Relaxed crystal structures

LiCuAl2Se4 (I-4), relaxed in r2SCAN:
{"group": "I-4", "cell": {"a": 5.69, "c": 10.973}, "sites": [["Li", "2a", 0, 0, 0], ["Cu", "2c", 0, 0.5, 0.25], ["Al", "2b", 0, 0, 0.5], ["Al", "2d", 0, 0.5, 0.75], ["Se", "8g", 0.2387, 0.2447, 0.6273]]}

AgHg2AlS4 (I-42m), relaxed in r2SCAN:
{"group": "I-42m", "cell": {"a": 5.833, "c": 11.053}, "sites": [["Ag", "2a", 0, 0, 0], ["Hg", "4d", 0, 0.5, 0.25], ["Al", "2b", 0, 0, 0.5], ["S", "8i", 0.228, 0.228, 0.3865]]}
